Relaxed structures from a DFT study of an adatom of H on free-standing monolayer GeS (puckered)

They can include metastable forms and reference structures, such as a clean host or a free molecule. Learned potentials proposed many of the starting structures, and made any amorphous part.

A slab (Ge50HS50, net moment 1 μB), relaxed in HSE06:
101
Lattice="17.7165 0 0 0 23.2662 0 0 0 19" pbc="T T F"
Ge 3.546 4.595 7.844
Ge 10.576 4.576 7.844
Ge 14.106 4.627 7.821
Ge 17.695 4.626 7.825
Ge 3.539 9.231 7.812
Ge 7.077 9.237 7.814
Ge 10.612 9.233 7.81
Ge 14.158 9.223 7.805
Ge 17.711 9.224 7.805
Ge -0.001 13.862 7.783
Ge 3.55 13.885 7.788
Ge 7.111 13.871 7.776
Ge 10.65 13.855 7.767
Ge 14.185 13.852 7.77
Ge 0.035 18.516 7.795
Ge 7.118 18.499 7.783
Ge 10.655 18.543 7.802
Ge 14.198 18.565 7.815
Ge 17.636 0.05 7.862
Ge 7.056 4.565 7.859
Ge 3.6 18.482 7.871
Ge 7.018 23.147 7.9
Ge 3.55 23.217 7.917
Ge 10.583 23.2 7.857
Ge 14.131 23.234 7.857
S 5.372 16.844 8.024
S 1.754 3.009 8.132
S 12.359 2.99 8.147
S 15.895 3.038 8.109
S 1.766 7.622 8.124
S 5.308 7.63 8.132
S 8.84 7.63 8.13
S 12.38 7.623 8.118
S 15.934 7.618 8.114
S 8.88 12.249 8.077
S 12.418 12.248 8.085
S 15.948 12.244 8.084
S 1.778 12.269 8.092
S 5.321 12.278 8.088
S 1.78 16.889 8.084
S 8.902 16.912 8.078
S 12.436 16.945 8.091
S 15.969 16.949 8.116
S 12.377 21.61 8.146
S 5.287 2.965 8.187
S 8.818 2.958 8.173
S 5.247 21.541 8.239
S 8.825 21.574 8.161
S 1.689 21.688 8.18
S 15.928 21.652 8.165
S 14.139 0.698 10.144
S 17.648 0.79 10.136
S 3.527 5.321 10.135
S 7.066 5.315 10.143
S 10.6 5.317 10.132
S 14.141 5.327 10.119
S 17.695 5.317 10.124
S 14.171 9.94 10.097
S -0.001 9.951 10.096
S 3.543 9.965 10.099
S 7.085 9.974 10.101
S 10.629 9.955 10.102
S -0.001 14.568 10.076
S 3.559 14.607 10.081
S 7.124 14.574 10.063
S 10.663 14.585 10.058
S 14.188 14.587 10.062
S -0.001 19.25 10.115
S 7.116 19.174 10.096
S 10.646 19.238 10.105
S 14.184 19.278 10.109
S 7.047 0.629 10.184
S 10.595 0.644 10.151
S 3.488 0.672 10.193
S 3.655 18.961 10.197
Ge 5.349 16.22 10.341
Ge 1.725 20.79 10.311
Ge 1.745 2.346 10.435
Ge 12.348 2.276 10.445
Ge 15.866 2.371 10.415
Ge 1.755 6.928 10.423
Ge 5.301 6.929 10.432
Ge 8.835 6.927 10.43
Ge 12.368 6.932 10.418
Ge 15.921 6.929 10.415
Ge 1.769 11.567 10.39
Ge 5.314 11.582 10.389
Ge 8.865 11.578 10.383
Ge 12.406 11.555 10.39
Ge 15.941 11.553 10.386
Ge 1.772 16.188 10.381
Ge 8.885 16.181 10.372
Ge 12.423 16.196 10.376
Ge 15.958 16.173 10.399
Ge 8.846 20.806 10.437
Ge 12.394 20.862 10.429
Ge 15.96 20.887 10.446
Ge 8.819 2.24 10.468
Ge 5.29 2.252 10.487
Ge 5.283 20.686 10.503
H 0.891 21.769 11.233

A slab (Ge50HS50, net moment 1 μB), relaxed in HSE06:
101
Lattice="17.7165 0 0 0 23.2662 0 0 0 19" pbc="T T F"
Ge 0.109 0.147 7.936
Ge 14.071 0.136 7.942
Ge 7.09 4.631 8.032
Ge 0.013 4.666 8.024
Ge 3.565 4.661 8.038
Ge 10.614 4.658 8.039
Ge 14.163 4.665 8.024
Ge 3.539 18.518 8.038
Ge 7.086 18.532 8.048
Ge 10.631 18.515 8.044
S 15.953 21.926 7.952
Ge 3.535 23.2 7.987
Ge 7.092 23.209 7.983
Ge 10.65 23.19 7.995
Ge 0.002 9.28 8.096
Ge 3.547 9.278 8.092
Ge 7.087 9.281 8.093
Ge 10.628 9.279 8.093
Ge 14.172 9.28 8.097
Ge 3.549 13.891 8.11
Ge 7.085 13.887 8.099
Ge 10.622 13.892 8.113
Ge 14.174 13.9 8.133
Ge 17.714 13.899 8.131
Ge 0.008 18.486 8.119
Ge 14.159 18.491 8.139
S 5.318 3.025 8.314
S 8.861 3.024 8.315
S 1.788 3.064 8.316
S 12.39 3.061 8.318
S 15.947 3.05 8.284
S 1.738 21.629 8.307
S 5.318 21.601 8.293
S 8.862 21.597 8.299
S 12.444 21.617 8.325
S 1.774 7.669 8.377
S 5.318 7.671 8.377
S 8.857 7.672 8.378
S 12.401 7.67 8.379
S 15.945 7.671 8.38
S 1.772 12.292 8.42
S 5.317 12.282 8.412
S 8.853 12.282 8.413
S 12.4 12.294 8.422
S 15.944 12.292 8.432
S 1.79 16.88 8.369
S 5.315 16.93 8.38
S 8.854 16.927 8.383
S 12.379 16.876 8.374
S 15.943 16.898 8.461
Ge 15.936 20.483 9.908
S 0.001 0.733 10.258
S 3.54 0.682 10.274
S 7.089 0.667 10.274
S 10.639 0.68 10.279
S 14.18 0.731 10.261
S 0.001 5.327 10.334
S 3.553 5.333 10.345
S 7.089 5.323 10.337
S 10.623 5.332 10.346
S 14.175 5.327 10.335
S 3.549 19.309 10.311
S 7.084 19.294 10.324
S 10.618 19.3 10.319
S 0.003 9.963 10.402
S 3.545 9.963 10.397
S 7.086 9.962 10.399
S 10.628 9.964 10.398
S 14.171 9.964 10.402
S 0.014 14.6 10.431
S 3.559 14.604 10.405
S 7.083 14.621 10.391
S 10.608 14.6 10.409
S 14.158 14.601 10.434
S 0.112 19.2 10.431
S 14.054 19.181 10.458
Ge 1.785 2.309 10.602
Ge 5.32 2.274 10.595
Ge 8.86 2.272 10.597
Ge 12.395 2.306 10.604
Ge 15.948 2.338 10.577
Ge 1.803 20.936 10.613
Ge 5.322 20.912 10.593
Ge 8.849 20.908 10.598
Ge 12.367 20.92 10.631
Ge 1.776 6.929 10.664
Ge 5.326 6.932 10.666
Ge 8.851 6.932 10.666
Ge 12.4 6.929 10.665
Ge 15.946 6.929 10.666
Ge 1.776 11.568 10.713
Ge 5.317 11.568 10.708
Ge 8.855 11.569 10.708
Ge 12.397 11.569 10.714
Ge 15.945 11.564 10.721
Ge 1.79 16.221 10.676
Ge 5.317 16.229 10.683
Ge 8.852 16.226 10.686
Ge 12.378 16.22 10.68
Ge 15.945 16.183 10.754
H 15.941 21.503 11.064

A slab (Ge50HS50, charge -1), relaxed in HSE06:
101
Lattice="17.7165 0 0 0 23.2662 0 0 0 19" pbc="T T F"
S 16.108 22.094 7.936
Ge 3.712 0.083 8.137
Ge 0.229 0.361 8.064
Ge 0.049 18.373 8.063
Ge 14.063 0.072 8.222
Ge 10.587 18.196 8.241
Ge 3.549 18.46 8.167
Ge 7.245 23.217 8.227
Ge 7.081 18.388 8.273
S 1.866 21.832 8.293
Ge 10.818 23.035 8.342
Ge 0.034 4.73 8.352
Ge 7.182 4.699 8.394
Ge 10.672 4.69 8.406
Ge 14.173 4.701 8.376
Ge 3.63 4.751 8.39
Ge 3.503 13.78 8.385
Ge 7.003 13.753 8.392
Ge 17.694 13.852 8.403
S 5.415 21.668 8.443
Ge 3.532 9.245 8.45
Ge 7.076 9.31 8.488
Ge 14.167 9.33 8.488
Ge 17.699 9.273 8.461
Ge 10.642 9.363 8.503
Ge 10.538 13.944 8.521
Ge 14.153 14.016 8.505
S 1.811 16.837 8.535
S 1.845 3.15 8.598
S 5.397 3.112 8.619
S 15.973 3.097 8.569
S 12.21 16.552 8.617
S 5.264 16.857 8.605
S 15.955 16.942 8.617
Ge 14.217 18.684 8.576
S 8.942 21.542 8.564
S 8.93 3.059 8.651
S 12.431 3.077 8.655
S 1.75 7.641 8.726
S 5.317 7.648 8.729
S 15.923 7.682 8.75
S 1.725 12.209 8.724
S 5.229 12.154 8.741
S 8.763 12.17 8.708
S 8.728 16.724 8.683
S 8.888 7.733 8.764
S 12.403 7.725 8.779
S 15.905 12.317 8.78
S 12.398 12.384 8.772
S 12.594 21.466 8.763
Ge 15.796 20.47 9.6
S 0.064 19.447 10.221
S 0.078 0.737 10.425
S 3.501 19.392 10.377
S 3.625 0.715 10.463
S 7.167 0.659 10.526
S 14.276 0.706 10.529
S 10.519 19.096 10.508
S 7.026 19.252 10.515
S 10.719 0.628 10.591
Ge 1.783 21.08 10.571
S 0.008 5.318 10.676
S 3.577 5.339 10.709
S 14.19 5.33 10.694
S 7.137 5.361 10.704
S 10.658 5.356 10.714
S 6.938 14.499 10.679
S 0.009 14.631 10.657
S 3.482 14.58 10.654
Ge 5.319 20.918 10.727
Ge 1.85 2.308 10.848
Ge 16.02 2.32 10.836
S 3.49 9.895 10.755
S 7.039 9.92 10.788
S 14.158 10.029 10.775
S 17.686 9.953 10.758
S 10.627 10.067 10.792
S 10.443 14.393 10.82
S 14.187 14.755 10.787
Ge 8.864 20.763 10.835
H 15.572 21.375 10.833
Ge 8.947 2.227 10.905
Ge 12.472 2.245 10.917
Ge 5.407 2.275 10.867
Ge 1.76 16.234 10.864
Ge 5.252 16.171 10.916
Ge 12.295 16.346 10.928
Ge 15.99 16.328 10.94
S 13.886 18.673 10.92
Ge 1.779 6.924 11.01
Ge 12.428 6.947 11.043
Ge 15.956 6.928 11.023
Ge 5.349 6.958 11.017
Ge 8.894 6.973 11.037
Ge 1.748 11.542 11.028
Ge 8.792 11.644 11.018
Ge 8.758 16.044 11.011
Ge 5.26 11.508 11.051
Ge 15.942 11.612 11.058
Ge 12.394 11.69 11.055
Ge 12.382 20.486 11.064

A slab (Ge50HS50, charge +1), relaxed in rev-vdW-DF2:
101
Lattice="18.3517 0 0 0 21.881 0 0 0 19" pbc="T T F"
Ge 7.341 0.025 7.807
Ge 0.061 0.139 7.834
Ge 3.71 0.056 7.805
Ge 10.971 0.056 7.806
Ge 14.62 0.139 7.835
Ge 0.012 4.411 7.796
Ge 3.686 4.387 7.799
Ge 7.341 4.379 7.812
Ge 10.995 4.387 7.8
Ge 14.669 4.411 7.797
Ge 0.006 8.741 7.789
Ge 3.684 8.745 7.795
Ge 7.341 8.745 7.798
Ge 10.997 8.746 7.796
Ge 14.675 8.741 7.789
Ge 0.005 13.088 7.784
Ge 3.675 13.127 7.806
Ge 11.006 13.127 7.807
Ge 14.676 13.089 7.785
Ge 7.341 13.159 7.821
Ge 0.014 17.457 7.751
Ge 14.667 17.456 7.751
Ge 3.667 17.561 7.832
Ge 7.341 17.557 7.834
Ge 11.015 17.561 7.833
S 1.839 2.745 8.047
S 12.842 2.746 8.048
S 16.516 2.776 8.038
S 1.848 7.109 8.042
S 5.514 7.102 8.049
S 9.168 7.102 8.05
S 12.833 7.109 8.043
S 16.516 7.101 8.036
S 1.848 11.474 8.046
S 12.833 11.474 8.047
S 16.516 11.462 8.037
S 16.516 15.851 8.03
S 1.832 20.318 8.03
S 12.849 20.318 8.031
S 16.517 20.329 8.006
S 5.508 2.735 8.06
S 9.174 2.735 8.061
S 5.515 11.515 8.07
S 9.167 11.515 8.071
S 1.828 15.888 8.079
S 5.486 15.924 8.081
S 9.195 15.924 8.082
S 12.853 15.887 8.08
S 5.509 20.263 8.058
S 9.172 20.263 8.059
Ge 16.517 19.416 10.062
S 0.003 0.618 10.179
S 3.668 0.561 10.176
S 7.341 0.561 10.175
S 11.013 0.561 10.178
S 14.678 0.618 10.179
S 0.007 4.933 10.159
S 3.674 4.924 10.159
S 7.34 4.917 10.174
S 11.007 4.924 10.16
S 14.675 4.933 10.159
S 0.005 9.281 10.153
S 3.682 9.294 10.159
S 7.34 9.297 10.162
S 10.999 9.294 10.16
S 14.677 9.281 10.153
S 14.684 13.642 10.154
S 18.349 13.642 10.153
S 3.665 13.688 10.174
S 7.341 13.732 10.183
S 11.016 13.688 10.176
S -0.001 18.096 10.162
S 3.635 18.142 10.189
S 7.341 18.09 10.196
S 11.046 18.142 10.191
S 14.683 18.096 10.162
Ge 1.855 2.244 10.417
Ge 5.515 2.207 10.424
Ge 9.167 2.207 10.425
Ge 12.827 2.244 10.418
Ge 16.517 2.281 10.4
Ge 1.846 6.573 10.406
Ge 5.51 6.563 10.414
Ge 9.171 6.563 10.414
Ge 12.835 6.573 10.407
Ge 16.517 6.576 10.401
Ge 1.84 10.919 10.409
Ge 5.51 10.931 10.428
Ge 9.171 10.931 10.429
Ge 12.841 10.919 10.41
Ge 16.517 10.911 10.404
Ge 1.828 15.275 10.436
Ge 12.854 15.275 10.437
Ge 16.517 15.257 10.402
Ge 5.497 15.353 10.437
Ge 9.184 15.353 10.438
Ge 5.518 19.75 10.427
Ge 9.164 19.749 10.428
Ge 1.883 19.853 10.388
Ge 12.799 19.853 10.388
H 16.516 20.385 11.249

A slab (Ge50HS50, net moment 1 μB), relaxed in rev-vdW-DF2:
101
Lattice="18.3517 0 0 0 21.881 0 0 0 19" pbc="T T F"
S 16.517 20.295 7.421
Ge 0.001 21.872 7.361
Ge 14.681 21.872 7.362
Ge 7.341 0.005 7.519
Ge 3.658 4.382 7.549
Ge 7.341 4.381 7.545
Ge 11.024 4.382 7.549
Ge 14.686 4.368 7.522
Ge 18.347 4.368 7.522
Ge 3.666 21.857 7.489
Ge 11.015 21.857 7.489
Ge 0.001 8.766 7.573
Ge 3.673 8.76 7.582
Ge 7.341 8.756 7.588
Ge 11.009 8.76 7.581
Ge 14.681 8.766 7.573
Ge 0.001 13.142 7.588
Ge 14.68 13.142 7.588
Ge 3.665 13.15 7.594
Ge 7.341 13.16 7.603
Ge 11.016 13.15 7.594
Ge 3.665 17.528 7.569
Ge 7.341 17.5 7.56
Ge 11.016 17.528 7.569
Ge 14.705 17.557 7.58
Ge 18.328 17.556 7.579
S 16.517 2.717 7.737
S 1.834 20.208 7.71
S 12.847 20.208 7.71
S 1.83 2.736 7.763
S 5.499 2.74 7.759
S 9.183 2.74 7.759
S 12.852 2.736 7.763
S 1.836 7.123 7.804
S 5.507 7.114 7.818
S 9.174 7.114 7.818
S 12.845 7.123 7.804
S 16.517 7.129 7.797
S 1.835 11.503 7.832
S 5.502 11.518 7.837
S 9.179 11.518 7.836
S 12.846 11.503 7.832
S 16.516 11.504 7.827
S 1.809 15.919 7.835
S 5.497 15.871 7.822
S 9.184 15.871 7.822
S 12.873 15.919 7.835
S 16.516 15.894 7.823
S 5.512 20.239 7.763
S 9.169 20.239 7.763
S 14.722 0.443 9.766
S 18.311 0.443 9.766
S 3.654 0.528 9.85
S 11.028 0.528 9.85
S 7.341 0.561 9.877
S 3.66 4.903 9.913
S 7.341 4.896 9.912
S 11.021 4.903 9.913
S 14.69 4.906 9.884
S 18.343 4.906 9.884
S -0.001 9.302 9.935
S 3.671 9.301 9.941
S 7.341 9.311 9.945
S 11.01 9.301 9.941
S 14.682 9.302 9.935
S 14.683 13.696 9.946
S 18.35 13.696 9.946
S 3.662 18.101 9.919
S 7.341 18.073 9.911
S 11.019 18.101 9.919
S 3.657 13.711 9.951
S 7.341 13.705 9.961
S 11.024 13.711 9.951
S 14.702 18.12 9.958
S 18.331 18.12 9.958
Ge 16.517 19.659 10.049
Ge 1.779 2.111 10.102
Ge 12.903 2.111 10.103
Ge 16.517 2.089 10.081
Ge 5.489 2.185 10.11
Ge 9.193 2.185 10.11
Ge 16.517 6.544 10.148
Ge 5.512 19.723 10.133
Ge 9.17 19.723 10.133
Ge 1.844 19.783 10.094
Ge 12.837 19.783 10.094
Ge 1.82 6.542 10.155
Ge 5.5 6.537 10.169
Ge 9.181 6.537 10.169
Ge 12.861 6.542 10.154
Ge 1.834 10.939 10.186
Ge 5.502 10.946 10.189
Ge 9.179 10.946 10.189
Ge 12.848 10.939 10.186
Ge 16.516 10.94 10.183
Ge 1.824 15.343 10.19
Ge 5.501 15.349 10.182
Ge 9.18 15.349 10.182
Ge 12.857 15.344 10.19
Ge 16.516 15.334 10.18
H 16.517 19.898 11.639

A slab (Ge50HS50, charge -1), relaxed in rev-vdW-DF2:
101
Lattice="18.3517 0 0 0 21.881 0 0 0 19" pbc="T T F"
Ge -0.001 8.756 7.813
Ge 3.676 8.758 7.797
Ge 7.352 8.767 7.767
Ge 10.999 8.767 7.766
Ge 14.674 8.758 7.795
Ge 7.339 13.123 7.771
Ge 11.011 13.125 7.77
Ge 3.665 13.16 7.837
Ge 14.685 13.162 7.837
Ge 7.343 4.296 7.935
Ge 11.007 4.295 7.934
Ge 3.712 4.38 7.934
Ge 14.639 4.379 7.932
S 9.175 11.451 7.938
Ge -0.001 13.187 7.898
Ge -0.001 4.412 7.952
S 5.513 7.127 8.035
S 9.175 7.119 8.022
S 12.837 7.128 8.034
S 1.827 11.514 8.043
S 5.483 11.489 7.983
S 12.867 11.492 7.982
S 16.523 11.515 8.042
Ge 7.341 17.499 7.956
Ge 11.007 17.498 7.955
S 1.834 7.114 8.06
S 16.516 7.114 8.06
S 5.535 15.827 8.08
S 12.814 15.826 8.078
S 9.174 15.857 8.092
Ge 3.685 17.522 8.09
Ge 14.665 17.521 8.089
S 1.862 2.801 8.245
S 16.488 2.8 8.244
S 1.823 15.869 8.242
S 16.528 15.869 8.24
Ge 0 17.536 8.197
Ge 7.293 21.853 8.154
Ge 11.057 21.852 8.153
S 5.499 2.698 8.28
S 9.175 2.67 8.264
S 12.851 2.697 8.279
S 9.175 20.247 8.344
Ge 3.584 21.822 8.29
Ge 14.766 21.821 8.289
Ge 0 21.871 8.255
S 5.452 20.226 8.455
S 12.898 20.225 8.454
S 16.605 20.242 8.75
S 1.747 20.242 8.751
S 3.676 9.319 10.143
S 7.346 9.334 10.111
S 11.005 9.335 10.11
S 14.673 9.321 10.141
S 7.354 13.58 10.125
S 10.995 13.581 10.125
S 7.353 5.006 10.241
S 10.998 5.006 10.24
S -0.001 9.324 10.162
S 3.705 13.618 10.204
S 14.645 13.62 10.205
S -0.001 5.033 10.286
S 3.701 5.043 10.259
S 14.648 5.042 10.258
Ge 5.517 10.971 10.345
Ge 9.175 10.995 10.309
Ge 12.833 10.972 10.344
S -0.001 13.609 10.272
S 7.378 17.924 10.346
S 10.971 17.922 10.344
Ge 1.854 6.675 10.437
Ge 5.541 6.675 10.412
Ge 9.175 6.652 10.399
Ge 12.81 6.674 10.411
Ge 16.495 6.675 10.437
Ge 1.842 10.963 10.39
Ge 16.507 10.963 10.389
Ge 9.175 15.193 10.429
Ge 5.52 15.296 10.436
Ge 12.831 15.299 10.435
S 3.788 17.775 10.437
S 14.562 17.772 10.436
S 7.338 0.574 10.49
S 11.013 0.573 10.489
S -0.001 0.916 10.495
S 3.655 0.679 10.574
S 14.695 0.678 10.573
Ge 9.175 2.207 10.649
Ge 1.877 2.447 10.639
Ge 16.473 2.446 10.638
Ge 1.868 15.233 10.565
Ge 16.483 15.234 10.564
S 0 17.746 10.627
Ge 5.527 2.257 10.67
Ge 12.823 2.257 10.669
Ge 9.175 19.566 10.657
Ge 5.481 19.45 10.758
Ge 12.869 19.448 10.756
Ge 1.584 19.554 11.072
Ge 16.769 19.556 11.07
H 0 20.386 11.234
